Crystal record: GaAlSe2 (P-6m2)

GaAlSe2 was modelled from GaAlTe2 (P-6m2; itself a constructed crystal) by replacing Te by Se.

We optimised the atoms and lattice with plane-wave r2SCAN+D3(BJ) in VASP, keeping the symmetry. For comparison we relaxed it with the hybrid HSE06+D3 (VASP), rev-vdW-DF2 (VASP) and the machine-learned potential PET-OMAD-S+D3(BJ).

Computing times, on virtual CPUs of a shared AMD EPYC server
Method | k-points | One run
r2SCAN+D3(BJ) (VASP) | 7×7×2 | not given
r2SCAN+D3(BJ) (GPAW) | 7×7×2 | 1.7 min on 2 CPUs
rev-vdW-DF2 (VASP) | 7×7×2 | not given
r2SCAN+rVV10 (VASP) | 7×7×2 | not given
SCAN+rVV10 (VASP) | 7×7×2 | not given
HSE06+D3 (VASP) | 3×3×1 | not given
B1WC (VASP) | 4×4×1 | not given
PET-OMAD-S+D3(BJ) | n/a | under 1 s on 1 CPU
One run is the wall time to compute the 8-atom cell from scratch, at fixed geometry with those k-points, plus any analysis of its bands, orbitals and charges, which differs between methods. Semilocal runs correct the energies, forces and stresses of HSE06+D3 (VASP) for a coarse k-mesh, and a single run's time leaves them out.

HSE06+D3 (VASP): In tests on layered crystals, this functional mostly had a layer's own lattice within 1%, but put the layers 2 to 3% too far apart. The HSE06+D3 k-mesh is coarse, which can put its gap about 0.1 eV off.

{"space_group": "P-6m2 (No. 187)", "abc_angstrom": [3.747, 3.747, 16.232], "angles": [90, 90, 120], "sites": [["Al", "2h", 0.3333, 0.6667, 0.4208], ["Ga", "2g", 0, 0, 0.0748], ["Se", "2g", 0, 0, 0.3509], ["Se", "2i", 0.6667, 0.3333, 0.1463]]}

Property | r2SCAN+D3(BJ) | HSE06+D3 | rev-vdW-DF2 | PET-OMAD-S+D3(BJ)
Band gap (eV) | 1.44 | 1.94 | 1.05 | n/a
Formation energy (eV/atom) | −0.746 | n/a | −0.650 | −0.556
Volume per atom (Å³) | 24.67 | 25.19 | 25.01 | 23.06
Bulk modulus (GPa) | 31 | 26 | 30 | 39
Harmonic-mean electron mass (m_e) | 0.572 | n/a | 0.545 | n/a
Harmonic-mean hole mass (m_e) | 0.40 | n/a | 0.30 | n/a
Shear modulus (GPa) | 20 | 15 | 18 | 23
Highest TO phonon at Γ (cm⁻¹) | n/a | n/a | 448 | 456

In r2SCAN+D3(BJ) the gap is indirect; the valence edge is mainly Se p.

At 0 K, rev-vdW-DF2 finds no imaginary vibration at the zone centre.